Relaxed point defects in La3Ni4P4 (Immm)

Each is one defect in a periodic cell, named by the atoms that it adds and removes. Nearby atoms may have rearranged, and its site needn't be the most stable one. Unless it was free, the lattice is the bulk crystal's, which may come from another functional.

One interstitial He atom (HeLa6Ni8P8), relaxed in r2SCAN with the lattice free:
23
Lattice="4.0015 4.1414 0 2.0024 -2.0724 11.611 0.0003 -0.0001 -23.222" pbc="T T T"
P 2.017 2.07 -21.99
He 0.017 0 -20.889
Ni 0.011 0 -17.476
Ni 2.016 2.077 -17.405
P 2.017 -0.001 -16.207
La 4.015 2.074 -15.156
Ni 2.016 0.001 -13.876
P 0.017 0.001 -12.866
La 2.018 2.071 -11.621
P 0.017 0.001 -10.38
Ni 2.018 0.154 -9.376
La 3.964 2.071 -8.055
P 2.018 0.01 -7.011
Ni 0.018 -0.003 -5.79
Ni 2.018 2.065 -5.791
P 4.019 2.072 -4.595
La 2.021 -0.005 -3.544
Ni 4.021 2.066 -2.265
P 2.017 2.072 -1.264
La 0.016 0 -0.097
Ni 4.019 1.915 2.235
La 2.071 -0.001 3.559
P 4.018 2.058 4.601
